Relaxed surfaces of FeTi5Sb6 (P-3m1)

Miller indices refer to the conventional cell with roughly a = 4.0 Å, c = 18.4 Å. A slab's termination, or an adsorbate's site, needn't be the most stable one. Unless it was free, the lattice is the bulk crystal's, which may come from another functional.

A (10-10) slab (4 Fe, 24 Sb and 20 Ti atoms), relaxed in r2SCAN with the first 18 atoms held:
48
Lattice="4.0149 0 0 0 18.3401 0 0 0 27.6172" pbc="T T F"
Fe 2.007 0.01 12.053
Ti 2.007 2.923 12.055
Ti 2.007 6.067 12.055
Ti 2.007 9.18 12.053
Ti 2.007 12.293 12.052
Ti 2.007 15.438 12.052
Sb 0 1.38 13.246
Sb 0 7.625 13.235
Sb 0 13.855 13.228
Sb 2.007 4.509 14.389
Sb 2.007 10.739 14.383
Sb 2.007 16.984 14.371
Fe 0 0.014 15.564
Ti 0 2.926 15.566
Ti 0 6.071 15.566
Ti 0 9.184 15.564
Ti 0 12.297 15.562
Ti 0 15.441 15.562
Sb 2.007 4.504 7.319
Sb 2.007 10.718 7.295
Sb 2.007 16.953 7.314
Fe 0 18.274 8.536
Ti 0 3.057 8.616
Ti 0 5.938 8.602
Ti 0 9.296 8.596
Ti 0 12.155 8.586
Ti 0 15.527 8.636
Sb 2.007 1.386 9.671
Sb 2.007 7.62 9.683
Sb 2.007 13.83 9.678
Sb 0 4.506 10.939
Sb 0 10.733 10.925
Sb 0 17.001 10.902
Sb 2.007 1.363 16.715
Sb 2.007 7.631 16.692
Sb 2.007 13.858 16.678
Sb 0 4.534 17.94
Sb 0 10.744 17.934
Sb 0 16.978 17.946
Ti 2.007 2.837 18.981
Ti 2.007 6.209 19.031
Ti 2.007 9.068 19.022
Ti 2.007 12.426 19.015
Ti 2.007 15.306 19.001
Fe 2.007 0.089 19.081
Sb 0 1.41 20.303
Sb 0 7.646 20.322
Sb 0 13.86 20.299

A (10-16) slab (6 Fe, 36 Sb and 30 Ti atoms), relaxed in r2SCAN with the first 24 atoms held:
72
Lattice="4.0149 0 0 0 27.9156 0 0 0 27.2125" pbc="T T F"
Sb 2.007 10.585 11.963
Sb 2.007 1.457 12.138
Sb 2.007 19.985 12.055
Ti 0 12.497 12.346
Ti 2.007 17.207 12.412
Fe 2.007 7.94 12.453
Ti 0 21.898 12.453
Ti 2.007 26.589 12.494
Ti 0 3.383 12.56
Sb 2.007 14.423 12.768
Sb 2.007 5.294 12.943
Sb 2.007 23.81 12.852
Sb 0 7.939 14.269
Sb 0 17.339 14.361
Sb 0 26.726 14.445
Ti 2.007 9.85 14.652
Ti 0 14.56 14.718
Fe 0 5.293 14.759
Ti 2.007 19.251 14.759
Ti 0 23.942 14.801
Ti 2.007 0.737 14.867
Sb 0 11.776 15.074
Sb 0 2.648 15.25
Sb 0 21.163 15.158
Sb 2.007 15.807 7.23
Sb 2.007 25.17 7.297
Sb 2.007 6.643 7.412
Ti 0 17.62 7.891
Sb 2.007 1.142 8.038
Fe 2.007 13.289 8.039
Sb 2.007 19.666 7.972
Ti 2.007 22.479 8
Ti 0 27.022 7.981
Ti 2.007 3.953 8.075
Ti 0 8.53 8.059
Sb 2.007 10.568 8.06
Sb 0 13.244 9.673
Sb 0 22.659 9.808
Sb 0 4.113 9.887
Fe 0 10.556 10.017
Ti 2.007 15.152 9.976
Ti 0 19.85 10.013
Ti 0 1.306 10.089
Ti 2.007 24.601 10.058
Ti 2.007 6.058 10.191
Sb 0 17.069 10.508
Sb 0 26.466 10.598
Sb 0 7.944 10.674
Sb 2.007 5.289 16.539
Sb 2.007 14.683 16.615
Sb 2.007 24.08 16.705
Ti 0 7.175 17.022
Ti 2.007 11.927 17.123
Fe 2.007 2.677 17.196
Ti 0 16.548 17.154
Ti 2.007 21.299 17.2
Ti 0 25.997 17.237
Sb 2.007 9.12 17.325
Sb 2.007 18.489 17.405
Sb 2.007 27.905 17.54
Ti 0 9.28 19.138
Sb 0 2.665 19.152
Ti 2.007 4.703 19.153
Sb 0 12.091 19.174
Ti 2.007 14.126 19.232
Ti 0 18.669 19.213
Sb 0 21.483 19.24
Fe 0 27.86 19.173
Ti 2.007 23.528 19.321
Sb 0 6.591 19.801
Sb 0 15.979 19.916
Sb 0 25.342 19.982

A (01-16) slab (6 Fe, 36 Sb and 30 Ti atoms), relaxed in r2SCAN with the first 24 atoms held:
72
Lattice="4.0149 0 0 0 27.9424 0 0 0 27.1167" pbc="T T F"
Sb 2.007 3.229 11.958
Sb 2.007 21.785 12.051
Sb 2.007 12.393 12.158
Ti 2.007 6.03 12.297
Ti 0 1.316 12.363
Fe 0 10.594 12.406
Ti 0 19.873 12.45
Ti 2.007 24.565 12.406
Ti 2.007 15.158 12.516
Sb 2.007 8.795 12.655
Sb 2.007 27.346 12.762
Sb 2.007 17.96 12.854
Sb 0 5.877 14.263
Sb 0 24.434 14.355
Sb 0 15.042 14.462
Ti 0 8.679 14.601
Ti 2.007 3.964 14.667
Fe 2.007 13.243 14.71
Ti 0 27.214 14.71
Ti 0 17.807 14.82
Ti 2.007 22.521 14.754
Sb 0 11.444 14.959
Sb 0 2.052 15.066
Sb 0 20.608 15.158
Sb 2.007 25.962 7.215
Sb 2.007 16.579 7.315
Sb 2.007 7.216 7.384
Ti 2.007 0.702 7.893
Sb 2.007 3.499 7.879
Fe 0 5.397 7.868
Ti 0 24.11 7.892
Ti 0 14.724 7.978
Ti 2.007 19.271 7.997
Sb 2.007 22.08 7.96
Ti 2.007 9.86 8.111
Sb 2.007 12.695 8.064
Sb 0 0.567 9.707
Sb 0 19.107 9.803
Ti 0 3.395 9.893
Sb 0 9.722 9.913
Fe 2.007 7.923 10.024
Ti 0 21.916 10.007
Ti 2.007 26.563 9.981
Ti 0 12.491 10.137
Ti 2.007 17.168 10.077
Sb 0 6.162 10.367
Sb 0 24.683 10.507
Sb 0 15.283 10.598
Sb 2.007 8.553 16.518
Sb 2.007 27.096 16.609
Sb 2.007 17.673 16.75
Ti 0 6.668 17.039
Ti 2.007 11.345 16.98
Ti 2.007 1.921 17.11
Fe 0 15.913 17.093
Ti 0 25.215 17.136
Sb 2.007 14.114 17.204
Ti 2.007 20.441 17.223
Sb 2.007 4.73 17.314
Sb 2.007 23.269 17.41
Ti 0 13.974 19.006
Ti 0 4.564 19.12
Ti 2.007 9.111 19.138
Sb 0 11.14 19.053
Sb 0 1.756 19.156
Fe 2.007 18.437 19.249
Sb 0 20.336 19.237
Ti 0 23.133 19.224
Ti 2.007 27.667 19.224
Sb 0 16.618 19.733
Sb 0 7.256 19.802
Sb 0 25.816 19.901

A (10-11) slab (6 Fe, 36 Sb and 30 Ti atoms), relaxed in r2SCAN with the first 30 atoms held:
72
Lattice="8.088 0 0 1.9775 18.67 0 0 0 25.4902" pbc="T T F"
Sb 4.127 14.932 10.774
Sb 8.171 14.932 10.774
Ti 2.1 10.11 11.03
Ti 6.144 10.11 11.03
Sb 4.125 5.306 11.293
Sb 8.169 5.306 11.293
Ti 2.098 13.199 11.617
Ti 6.142 13.199 11.617
Sb 2.128 2.025 11.86
Sb 6.172 2.025 11.86
Fe 2.094 16.061 12.159
Fe 6.138 16.061 12.159
Sb 4.125 11.427 12.459
Sb 8.169 11.427 12.459
Ti 0.112 0.253 12.702
Ti 4.156 0.253 12.702
Sb 2.129 8.145 13.026
Sb 6.173 8.145 13.026
Ti 4.153 3.342 13.289
Ti 8.197 3.342 13.289
Sb 4.104 17.19 13.545
Sb 8.148 17.19 13.545
Ti 4.152 6.4 13.871
Ti 8.196 6.4 13.871
Sb 2.134 14.28 14.197
Sb 6.178 14.28 14.197
Ti 4.151 9.458 14.453
Ti 8.195 9.458 14.453
Sb 2.132 4.654 14.717
Sb 6.176 4.654 14.717
Sb 2.06 15.633 7.329
Sb 6.104 15.633 7.329
Ti 4.09 13.902 8.318
Ti 8.134 13.902 8.318
Sb 4.133 2.7 8.369
Sb 8.177 2.7 8.369
Fe 4.082 16.627 8.722
Fe 8.126 16.627 8.722
Sb 2.076 12.069 9.025
Sb 6.12 12.069 9.025
Ti 2.114 1.017 9.322
Ti 6.158 1.017 9.322
Sb 4.125 8.798 9.597
Sb 8.169 8.798 9.597
Ti 2.107 3.904 9.876
Ti 6.151 3.904 9.876
Sb 2.064 17.863 10.038
Sb 6.108 17.863 10.038
Ti 2.105 7.139 10.5
Ti 6.149 7.139 10.5
Ti 4.153 12.538 14.938
Ti 8.197 12.538 14.938
Sb 4.172 1.343 15.328
Sb 8.216 1.343 15.328
Fe 4.159 15.455 15.548
Fe 8.203 15.455 15.548
Sb 2.133 10.905 15.94
Sb 6.177 10.905 15.94
Ti 4.148 18.158 16.083
Ti 8.192 18.158 16.083
Sb 4.124 7.381 16.499
Sb 8.168 7.381 16.499
Ti 2.142 2.754 16.717
Ti 6.186 2.754 16.717
Sb 2.135 16.438 17
Sb 6.179 16.438 17
Ti 2.112 5.578 17.277
Ti 6.156 5.578 17.277
Ti 2.09 8.787 17.591
Ti 6.134 8.787 17.591
Sb 4.149 3.92 18.246
Sb 8.193 3.92 18.246

A (01-13) slab (8 Fe, 48 Sb and 40 Ti atoms), relaxed in r2SCAN with the first 42 atoms held:
96
Lattice="8.088 0 0 2.0936 21.1069 0 0 0 26.8137" pbc="T T F"
Sb 2.071 12.196 11.631
Sb 6.115 12.196 11.631
Sb 4.127 19.349 11.571
Sb 8.171 19.349 11.571
Sb 4.063 5.057 11.686
Sb 8.107 5.057 11.686
Fe 0 0 11.893
Fe 4.044 0 11.893
Ti 2.044 6.986 11.92
Ti 6.088 6.986 11.92
Ti 4.093 14.121 11.866
Ti 8.137 14.121 11.866
Sb 2.074 16.05 12.099
Sb 6.118 16.05 12.099
Sb 2.011 1.758 12.215
Sb 6.055 1.758 12.215
Sb 4.067 8.911 12.154
Sb 8.111 8.911 12.154
Ti 2.098 18.577 13.336
Ti 6.142 18.577 13.336
Ti 4.094 11.416 13.407
Ti 8.138 11.416 13.407
Ti 2.047 4.255 13.477
Ti 6.091 4.255 13.477
Sb 2.134 21.074 14.599
Sb 6.178 21.074 14.599
Sb 2.07 6.782 14.715
Sb 6.114 6.782 14.715
Sb 4.122 13.921 14.659
Sb 8.166 13.921 14.659
Fe 2.051 1.725 14.921
Fe 6.095 1.725 14.921
Ti 4.095 8.711 14.948
Ti 8.139 8.711 14.948
Ti 2.1 15.846 14.894
Ti 6.144 15.846 14.894
Sb 4.125 17.775 15.128
Sb 8.169 17.775 15.128
Sb 4.062 3.483 15.243
Sb 8.106 3.483 15.243
Sb 2.074 10.636 15.183
Sb 6.118 10.636 15.183
Ti 2.006 0.776 7.613
Ti 6.072 0.936 7.716
Sb 1.985 3.299 8.525
Sb 4.064 10.6 8.454
Sb 8.107 10.591 8.485
Sb 2.064 17.616 8.484
Sb 6.102 17.602 8.485
Sb 6.118 3.483 8.568
Sb 5.841 7.039 8.914
Sb 2.318 7.226 8.918
Ti 3.927 5.137 9.015
Ti 8.256 5.362 9.002
Ti 2.076 12.453 8.954
Ti 6.066 12.462 8.955
Sb 4.077 14.391 9.024
Sb 8.121 14.379 9.024
Fe 4.096 19.248 8.95
Fe 8.134 19.237 8.953
Sb 6.115 20.969 9.116
Sb 10.148 20.964 9.137
Ti 8.068 8.13 9.592
Ti 2.127 9.737 10.282
Ti 5.993 9.73 10.268
Ti 4.094 16.854 10.291
Ti 8.135 16.853 10.28
Ti 4.054 2.496 10.373
Ti 8.063 2.499 10.4
Ti 4.17 20.333 16.414
Ti 8.178 20.336 16.442
Ti 4.097 5.98 16.533
Ti 8.138 5.978 16.522
Ti 2.018 13.095 16.532
Ti 6.24 13.102 16.546
Ti 4.164 14.702 17.222
Sb 2.084 1.869 17.676
Sb 6.117 1.862 17.699
Sb 8.155 8.441 17.789
Sb 4.111 8.453 17.79
Ti 3.978 17.47 17.812
Ti 8.304 17.696 17.799
Fe 4.098 3.595 17.86
Fe 8.136 3.585 17.864
Ti 2.069 10.379 17.859
Ti 6.166 10.37 17.859
Sb 1.827 15.607 17.895
Sb 6.391 15.792 17.9
Sb 6.114 19.352 18.247
Sb 2.081 5.216 18.33
Sb 6.13 5.23 18.329
Sb 4.125 12.241 18.329
Sb 2.159 19.533 18.288
Sb 8.169 12.232 18.36
Ti 4.066 0.791 19.099
Ti 8.133 0.949 19.201
